Relaxed surfaces of Ni4Nb2O9 (Pbcn)

Miller indices refer to the conventional cell with roughly a = 8.8 Å, b = 5.1 Å, c = 14.3 Å. A slab's termination, or an adsorbate's site, needn't be the most stable one. Unless it was free, the lattice is the bulk crystal's, which may come from another functional.

A (110) slab with F added as an adsorbate (1 F, 16 Nb, 32 Ni and 72 O atoms, net moment 1 μB), relaxed in r2SCAN with the first 60 atoms held:
121
Lattice="10.0536 0 0 0 14.3163 0 0 0 22.1479" pbc="T T F"
O 0.162 8.25 6.132
O 5.189 13.224 6.132
O 7.409 1.1 6.182
O 2.451 1.507 6.158
O 7.478 5.652 6.158
O 2.382 6.058 6.182
O 5.145 8.702 6.242
O 0.118 12.772 6.242
Ni 3.963 2.749 6.332
O 0.635 3.607 6.323
O 5.662 3.551 6.323
Ni 8.99 4.409 6.332
Ni 3.764 0.118 6.361
Ni 8.79 7.04 6.361
Ni 3.805 7.307 6.368
Ni 3.62 9.92 6.366
O 1.888 10.676 6.386
O 6.915 10.798 6.386
Ni 8.647 11.554 6.366
Ni 8.832 14.167 6.368
Nb 1.186 2.133 7.495
Nb 6.213 5.025 7.495
Nb 0.917 9.203 7.467
Nb 5.944 12.272 7.467
O 9.801 0.986 7.571
O 4.71 1.372 7.626
Nb 6.686 2.012 7.574
Nb 1.66 5.146 7.574
O 9.736 5.786 7.626
O 4.774 6.173 7.571
O 7.823 8.134 7.613
O 2.866 8.53 7.643
O 7.893 12.944 7.643
O 2.796 13.34 7.613
O 7.955 3.515 7.675
O 2.929 3.643 7.675
Nb 6.358 9.265 7.694
O 9.671 10.655 7.712
O 4.644 10.819 7.712
Nb 1.332 12.21 7.694
O 0.656 3.552 8.873
O 5.683 3.606 8.873
O 6.909 10.715 8.947
O 1.883 10.76 8.947
Ni 8.834 0.02 9.14
O 7.176 1.043 9.074
O 2.195 1.372 9.106
Ni 3.949 2.673 9.146
Ni 8.976 4.485 9.146
O 7.222 5.786 9.106
O 2.149 6.115 9.074
Ni 3.808 7.138 9.14
Ni 8.784 7.174 9.134
O 0.397 8.353 9.123
O 5.338 8.416 9.114
O 0.311 13.058 9.114
O 5.424 13.121 9.123
Ni 3.757 14.3 9.134
Ni 3.667 9.834 9.168
Ni 8.694 11.64 9.168
Ni 6.29 0.012 10.513
O 4.634 1.224 10.544
O 9.745 1.26 10.523
Ni 1.344 2.668 10.484
Ni 6.389 4.486 10.48
O 4.709 5.904 10.523
O 9.643 5.962 10.535
Ni 1.263 7.151 10.513
Ni 6.242 7.181 10.544
O 2.845 8.524 10.548
Ni 1.086 9.837 10.505
Ni 6.107 11.645 10.503
O 7.861 12.95 10.535
Ni 1.22 14.287 10.506
O 7.899 8.196 10.573
O 2.887 13.275 10.576
O 8.161 3.545 10.668
O 3.155 3.588 10.698
O 4.38 10.701 10.777
O 9.408 10.776 10.771
Nb 8.696 2.103 11.927
O 0.335 3.659 11.95
Nb 3.666 5.051 11.909
O 7.242 0.964 12.027
O 2.161 1.375 12.015
O 5.472 3.523 12.009
O 7.144 5.804 11.966
O 2.218 6.183 12.028
O 0.334 8.534 12.011
O 7.137 10.692 11.968
O 2.101 10.807 11.972
O 5.345 12.948 12.025
O 5.297 8.134 12.142
Nb 8.412 9.184 12.058
Nb 3.365 12.303 12.082
O 0.25 13.348 12.068
Nb 4.104 2.044 12.21
Nb 9.089 5.124 12.184
Nb 3.864 9.282 12.159
Nb 8.869 12.192 12.157
O 3.128 3.51 13.248
O 8.041 3.633 13.201
Ni 1.204 0.16 13.284
Ni 1.386 2.77 13.279
Ni 6.371 4.479 13.324
Ni 1.264 7.283 13.289
Ni 1.076 9.908 13.318
O 9.444 10.735 13.318
O 4.392 10.775 13.324
Ni 6.096 11.567 13.317
Ni 6.29 14.193 13.297
O 9.906 1.56 13.393
O 4.878 5.571 13.363
Ni 6.304 7.01 13.402
O 4.856 1.082 13.528
O 9.895 6.07 13.48
O 7.719 8.319 13.469
O 2.582 8.664 13.489
O 7.606 12.816 13.495
O 2.633 13.229 13.46
F 7.047 5.615 14.621

A (110) slab (16 Nb, 32 Ni and 72 O atoms), relaxed in r2SCAN with the first 60 atoms held:
120
Lattice="10.0536 0 0 0 14.3163 0 0 0 22.1479" pbc="T T F"
O 0.162 8.25 6.132
O 5.189 13.224 6.132
O 7.409 1.1 6.182
O 2.451 1.507 6.158
O 7.478 5.652 6.158
O 2.382 6.058 6.182
O 5.145 8.702 6.242
O 0.118 12.772 6.242
Ni 3.963 2.749 6.332
O 0.635 3.607 6.323
O 5.662 3.551 6.323
Ni 8.99 4.409 6.332
Ni 3.764 0.118 6.361
Ni 8.79 7.04 6.361
Ni 3.805 7.307 6.368
Ni 3.62 9.92 6.366
O 1.888 10.676 6.386
O 6.915 10.798 6.386
Ni 8.647 11.554 6.366
Ni 8.832 14.167 6.368
Nb 1.186 2.133 7.495
Nb 6.213 5.025 7.495
Nb 0.917 9.203 7.467
Nb 5.944 12.272 7.467
O 9.801 0.986 7.571
O 4.71 1.372 7.626
Nb 6.686 2.012 7.574
Nb 1.66 5.146 7.574
O 9.736 5.786 7.626
O 4.774 6.173 7.571
O 7.823 8.134 7.613
O 2.866 8.53 7.643
O 7.893 12.944 7.643
O 2.796 13.34 7.613
O 7.955 3.515 7.675
O 2.929 3.643 7.675
Nb 6.358 9.265 7.694
O 9.671 10.655 7.712
O 4.644 10.819 7.712
Nb 1.332 12.21 7.694
O 0.656 3.552 8.873
O 5.683 3.606 8.873
O 6.909 10.715 8.947
O 1.883 10.76 8.947
Ni 8.834 0.02 9.14
O 7.176 1.043 9.074
O 2.195 1.372 9.106
Ni 3.949 2.673 9.146
Ni 8.976 4.485 9.146
O 7.222 5.786 9.106
O 2.149 6.115 9.074
Ni 3.808 7.138 9.14
Ni 8.784 7.174 9.134
O 0.397 8.353 9.123
O 5.338 8.416 9.114
O 0.311 13.058 9.114
O 5.424 13.121 9.123
Ni 3.757 14.3 9.134
Ni 3.667 9.834 9.168
Ni 8.694 11.64 9.168
Ni 6.297 0.016 10.514
O 4.631 1.196 10.525
O 9.743 1.258 10.535
Ni 1.359 2.676 10.48
Ni 6.387 4.482 10.48
O 4.715 5.9 10.534
O 9.657 5.963 10.525
Ni 1.27 7.142 10.514
Ni 6.245 7.179 10.507
O 2.832 8.53 10.543
Ni 1.077 9.831 10.502
Ni 6.104 11.643 10.502
O 7.858 12.944 10.543
Ni 1.219 14.295 10.508
O 7.905 8.201 10.575
O 2.878 13.273 10.574
O 3.144 3.601 10.702
O 8.172 3.555 10.701
O 4.37 10.71 10.776
O 9.398 10.765 10.776
O 5.41 3.498 11.937
O 0.384 3.66 11.936
O 7.258 0.976 12.036
O 2.162 1.372 12.006
Nb 8.722 2.106 11.954
Nb 3.695 5.052 11.954
O 7.189 5.786 12.006
O 2.231 6.181 12.035
O 0.317 8.53 12.023
O 7.125 10.673 11.973
O 2.098 10.801 11.973
O 5.345 12.944 12.023
O 5.281 8.145 12.078
Nb 8.394 9.17 12.075
Nb 3.368 12.303 12.074
O 0.252 13.331 12.077
Nb 4.11 2.044 12.18
Nb 9.137 5.113 12.181
Nb 3.841 9.291 12.153
Nb 8.867 12.183 12.153
Ni 1.222 0.149 13.28
Ni 1.408 2.762 13.282
O 3.139 3.518 13.262
O 8.167 3.639 13.262
Ni 6.434 4.396 13.283
Ni 6.25 7.009 13.28
Ni 1.265 7.276 13.288
Ni 1.064 9.907 13.317
O 9.418 10.71 13.326
O 4.392 10.766 13.324
Ni 6.091 11.567 13.316
Ni 6.29 14.198 13.287
O 9.937 1.544 13.407
O 4.908 5.616 13.406
O 4.865 1.092 13.515
O 9.894 6.065 13.515
O 7.673 8.258 13.468
O 2.577 8.665 13.491
O 7.602 12.809 13.491
O 2.644 13.215 13.465
